Relaxed crystal structures

Ta2Nb5Co6 (R-3m), relaxed in r2SCAN:
{"group": "R-3m", "cell": {"a": 4.944, "c": 26.409}, "sites": [["Ta", "6c", 0, 0, 0.4496], ["Nb", "3a", 0, 0, 0], ["Nb", "6c", 0, 0, 0.1654], ["Nb", "6c", 0, 0, 0.3456], ["Co", "18h", 0.1628, 0.8372, 0.7454]]}
